Relaxed structures: I41/amd TiO2(101) on R-3m GeSb2Te4(0001)

4 cells of TiO2(101) on 5 of GeSb2Te4(0001), with [010] along [10-10]; the film is strained by +4.0% and −2.5% in the plane and −0.5% along its normal. The learned potential PET-MAD placed the film on the substrate, for up to three pairs of terminations. DFT then relaxed up to 6 Å on each side of the interface, with the rest of the substrate held and the rest of the film rigid, and the same atoms of each slab alone.

The interface (10 Ge, 96 O, 20 Sb, 40 Te and 48 Ti atoms), relaxed in r2SCAN+rVV10:
214
Lattice="0 7.3783 0 -10.6496 -3.6891 0 0 0 60.48" pbc="T T F"
Te -10.648 -1.229 6.733
Te -6.388 -1.229 6.733
Te -8.518 2.46 6.733
Te -4.258 2.46 6.733
Te -2.128 6.149 6.733
Sb -8.514 -2.457 8.432
Sb -10.644 1.232 8.432
Sb -6.384 1.232 8.432
Sb -2.124 1.232 8.432
Sb -4.254 4.921 8.432
Te -10.648 -3.687 10.442
Te -8.518 0.002 10.442
Te -4.259 0.002 10.442
Te -6.389 3.692 10.442
Te -2.129 3.692 10.442
Ge -6.39 -1.23 12.099
Ge -8.52 2.459 12.099
Ge -4.26 2.459 12.099
Ge 0 2.459 12.099
Ge -2.13 6.149 12.099
Te -8.52 -2.459 13.788
Te -6.39 1.23 13.788
Te -2.13 1.23 13.788
Te -4.26 4.919 13.788
Te 0 4.919 13.788
Sb -8.52 0 15.796
Sb -4.26 0 15.796
Sb 0 0 15.796
Sb -6.39 3.689 15.796
Sb -2.13 3.689 15.796
Te -6.39 -1.23 17.496
Te -8.52 2.459 17.496
Te -4.26 2.459 17.496
Te 0 2.459 17.496
Te -2.13 6.149 17.496
Te -8.52 -2.459 20.451
Te -6.39 1.23 20.451
Te -2.13 1.23 20.451
Te -4.26 4.919 20.451
Te 0 4.919 20.451
Sb -8.52 0 22.151
Sb -4.26 0 22.151
Sb 0 0 22.151
Sb -6.39 3.689 22.151
Sb -2.13 3.689 22.151
Te -6.39 -1.23 24.16
Te -8.52 2.459 24.16
Te -4.26 2.459 24.16
Te 0 2.459 24.16
Te -2.13 6.149 24.16
Ge -8.52 -2.459 25.849
Ge -6.39 1.23 25.849
Ge -2.13 1.23 25.849
Ge -4.26 4.919 25.849
Ge 0 4.919 25.849
Te -8.523 0.013 27.523
Te -0.005 0.006 27.53
Te -6.394 3.703 27.535
Te -2.137 3.709 27.472
Te -4.259 0.004 27.568
Sb -6.38 -1.203 29.525
Sb -4.256 2.457 29.507
Sb -0.019 2.459 29.526
Sb -8.537 2.459 29.552
Sb -2.132 6.162 29.578
Te -8.602 -2.424 31.2
Te -2.132 1.219 31.225
Te -6.341 1.287 31.204
Te -4.278 4.967 31.245
Te -10.63 1.216 31.288
O -7.547 0.88 34.025
O -2.218 2.786 34.028
O -2.208 6.411 34.014
O -7.501 4.565 34.057
O -9.738 -0.949 34.645
O -4.415 0.889 34.609
O -9.733 2.748 34.65
O -4.4 4.574 34.716
Ti -9.145 -2.791 34.847
Ti -3.829 -0.948 34.842
Ti -9.169 0.897 34.843
Ti -3.835 2.724 34.864
O -5.857 -0.948 35.393
Ti -6.334 0.884 35.444
O -0.544 0.901 35.369
O -5.859 2.722 35.398
Ti -0.997 2.745 35.44
O -0.537 4.59 35.403
Ti -0.998 6.437 35.434
Ti -6.3 4.576 35.469
O -8.224 -2.788 36.38
O -2.879 -0.913 36.36
O -8.211 0.892 36.365
O -2.879 2.682 36.372
O -5.986 0.893 37.462
O -0.657 2.742 37.46
O -5.989 4.582 37.467
O -0.659 6.44 37.459
Ti -7.743 0.892 38.265
Ti -2.415 2.734 38.27
Ti -7.751 4.582 38.272
Ti -2.414 6.429 38.263
O -8.211 -0.951 38.449
O -8.211 2.735 38.446
O -2.886 4.581 38.422
O -2.883 0.89 38.462
O -9.726 -2.795 38.888
O -4.402 -0.953 38.878
O -9.73 0.895 38.881
O -4.4 2.739 38.88
Ti -10.146 -0.951 39.064
Ti -4.821 0.894 39.064
Ti -10.146 2.738 39.064
Ti -4.821 4.583 39.064
O -6.654 0.876 39.811
O -1.329 2.72 39.811
O -6.654 4.565 39.811
O -1.329 6.41 39.811
O -9.814 -0.935 40.971
O -4.489 0.91 40.971
O -9.814 2.754 40.971
O -4.489 4.599 40.971
Ti -6.324 0.892 41.715
Ti -0.999 2.737 41.715
Ti -6.324 4.582 41.715
Ti -0.999 6.426 41.715
O -6.758 -0.951 41.907
O -1.433 0.893 41.907
O -6.758 2.738 41.907
O -1.433 4.583 41.907
O -8.257 -2.795 42.374
O -2.932 -0.951 42.374
O -8.257 0.894 42.374
O -2.932 2.739 42.374
Ti -8.691 -0.951 42.565
Ti -3.367 0.894 42.565
Ti -8.691 2.738 42.565
Ti -3.367 4.583 42.565
O -10.524 -0.969 43.312
O -5.199 0.876 43.312
O -10.524 2.72 43.312
O -5.199 4.565 43.312
O -8.359 -0.935 44.472
O -3.034 0.91 44.472
O -8.359 2.754 44.472
O -3.034 4.599 44.472
Ti -10.194 -0.952 45.215
Ti -4.869 0.892 45.215
Ti -10.194 2.737 45.215
Ti -4.869 4.582 45.215
O -10.628 -2.796 45.407
O -5.303 -0.951 45.407
O -10.628 0.893 45.407
O -5.303 2.738 45.407
O -6.802 0.894 45.875
O -1.478 2.739 45.875
O -6.802 4.583 45.875
O -1.478 6.428 45.875
Ti -7.237 -0.951 46.066
Ti -1.912 0.894 46.066
Ti -7.237 2.738 46.066
Ti -1.912 4.583 46.066
O -9.069 -0.969 46.812
O -3.744 0.876 46.812
O -9.069 2.72 46.812
O -3.744 4.565 46.812
O -6.904 -0.935 47.972
O -1.58 0.91 47.972
O -6.904 2.754 47.972
O -1.58 4.599 47.972
Ti -8.739 -0.952 48.716
Ti -3.414 0.893 48.716
Ti -8.739 2.737 48.716
Ti -3.414 4.582 48.716
O -9.173 -2.796 48.908
O -3.848 -0.951 48.908
O -9.173 0.893 48.908
O -3.848 2.738 48.908
O -5.355 0.897 49.325
O -0.03 2.741 49.325
O -5.355 4.586 49.325
O -0.03 6.43 49.325
Ti -5.82 -0.949 49.507
Ti -0.495 0.895 49.507
Ti -5.82 2.74 49.507
Ti -0.495 4.585 49.507
O -7.571 -0.953 50.32
O -2.246 0.891 50.32
O -7.571 2.736 50.32
O -2.246 4.58 50.32
O -5.344 -0.948 51.405
O -0.02 0.897 51.405
O -5.344 2.742 51.405
O -0.02 4.586 51.405
Ti -7.2 -0.95 52.358
O -7.67 0.897 52.385
Ti -1.875 0.894 52.358
Ti -7.2 2.739 52.358
O -2.345 2.741 52.385
O -7.67 4.586 52.385
Ti -1.875 4.584 52.358
O -2.345 6.43 52.385
Ti -9.694 -2.794 52.903
Ti -4.369 -0.949 52.903
Ti -9.694 0.895 52.903
Ti -4.369 2.74 52.903
O -9.125 -0.949 53.144
O -3.8 0.896 53.144
O -9.125 2.74 53.144
O -3.8 4.585 53.144
O -5.985 -0.948 53.757
O -0.66 0.896 53.757
O -5.985 2.741 53.757
O -0.66 4.585 53.757

The strained slab of I41/amd TiO2(101) alone (96 O and 48 Ti atoms), relaxed in r2SCAN+rVV10:
144
Lattice="0 7.3783 0 -10.6496 -3.6891 0 0 0 33.6" pbc="T T F"
O -7.555 0.898 6.931
O -2.231 2.743 6.931
O -7.555 4.588 6.931
O -2.231 6.432 6.931
O -9.745 -0.948 7.556
O -4.42 0.897 7.556
O -9.744 2.741 7.556
O -4.42 4.586 7.556
Ti -9.163 -2.793 7.77
Ti -3.839 -0.948 7.771
Ti -9.164 0.896 7.771
Ti -3.839 2.741 7.771
O -5.875 -0.947 8.293
Ti -6.333 0.897 8.337
O -0.55 0.897 8.293
O -5.875 2.742 8.293
Ti -1.008 2.742 8.337
Ti -6.333 4.586 8.337
O -0.55 4.587 8.293
Ti -1.008 6.431 8.337
O -8.205 -2.796 9.28
O -2.88 -0.951 9.28
O -8.205 0.893 9.28
O -2.88 2.737 9.28
O -5.971 0.9 10.364
O -0.646 2.744 10.364
O -5.971 4.589 10.364
O -0.646 6.433 10.364
Ti -7.718 0.894 11.177
Ti -2.393 2.739 11.176
Ti -7.718 4.583 11.176
Ti -2.393 6.428 11.176
O -8.189 -0.951 11.356
O -2.864 0.893 11.356
O -8.189 2.738 11.356
O -2.864 4.582 11.356
O -9.709 -2.793 11.789
O -4.385 -0.949 11.789
O -9.709 0.896 11.789
O -4.385 2.74 11.789
Ti -10.124 -0.949 11.97
Ti -4.799 0.895 11.97
Ti -10.124 2.74 11.97
Ti -4.799 4.585 11.97
O -6.632 0.877 12.717
O -1.307 2.722 12.717
O -6.632 4.567 12.717
O -1.307 6.411 12.717
O -9.792 -0.933 13.877
O -4.467 0.911 13.877
O -9.792 2.756 13.877
O -4.467 4.601 13.877
Ti -6.302 0.894 14.62
Ti -0.977 2.739 14.62
Ti -6.302 4.583 14.62
Ti -0.977 6.428 14.62
O -6.736 -0.949 14.813
O -1.411 0.895 14.813
O -6.736 2.74 14.813
O -1.411 4.584 14.813
O -8.235 -2.793 15.28
O -2.91 -0.949 15.28
O -8.235 0.896 15.28
O -2.91 2.74 15.28
Ti -8.669 -0.949 15.471
Ti -3.345 0.895 15.471
Ti -8.669 2.74 15.471
Ti -3.345 4.585 15.471
O -10.502 -0.967 16.218
O -5.177 0.877 16.218
O -10.502 2.722 16.218
O -5.177 4.567 16.218
O -8.337 -0.933 17.378
O -3.012 0.911 17.378
O -8.337 2.756 17.378
O -3.012 4.601 17.378
Ti -10.172 -0.95 18.121
Ti -4.847 0.894 18.121
Ti -10.172 2.739 18.121
Ti -4.847 4.583 18.121
O -10.606 -2.794 18.313
O -5.281 -0.949 18.313
O -10.606 0.895 18.313
O -5.281 2.74 18.313
O -6.78 0.896 18.781
O -1.456 2.74 18.781
O -6.78 4.585 18.781
O -1.456 6.429 18.781
Ti -7.215 -0.949 18.971
Ti -1.89 0.895 18.971
Ti -7.215 2.74 18.971
Ti -1.89 4.585 18.971
O -9.047 -0.967 19.718
O -3.722 0.877 19.718
O -9.047 2.722 19.718
O -3.722 4.567 19.718
O -6.882 -0.933 20.878
O -1.558 0.911 20.878
O -6.882 2.756 20.878
O -1.558 4.601 20.878
Ti -8.717 -0.95 21.622
Ti -3.392 0.894 21.622
Ti -8.717 2.739 21.622
Ti -3.392 4.583 21.622
O -9.151 -2.794 21.814
O -3.826 -0.949 21.814
O -9.151 0.895 21.814
O -3.826 2.74 21.814
O -5.333 0.898 22.23
O -0.008 2.743 22.23
O -5.333 4.588 22.23
O -0.008 6.432 22.23
Ti -5.798 -0.948 22.413
Ti -0.473 0.897 22.413
Ti -5.798 2.742 22.413
Ti -0.473 4.586 22.413
O -7.549 -0.952 23.226
O -2.224 0.893 23.226
O -7.549 2.737 23.226
O -2.224 4.582 23.226
O -10.647 -2.79 24.311
O -5.322 -0.946 24.311
O -10.647 0.899 24.311
O -5.322 2.743 24.311
Ti -7.178 -0.949 25.264
O -7.648 0.898 25.291
Ti -1.854 0.896 25.264
Ti -7.178 2.741 25.264
O -2.323 2.743 25.291
O -7.648 4.587 25.291
Ti -1.854 4.585 25.264
O -2.323 6.432 25.291
Ti -9.672 -2.792 25.809
Ti -4.347 -0.948 25.809
Ti -9.672 0.897 25.809
Ti -4.347 2.742 25.809
O -9.103 -0.947 26.05
O -3.778 0.897 26.05
O -9.103 2.742 26.05
O -3.778 4.587 26.05
O -5.963 -0.947 26.662
O -0.638 0.898 26.662
O -5.963 2.743 26.662
O -0.638 4.587 26.662
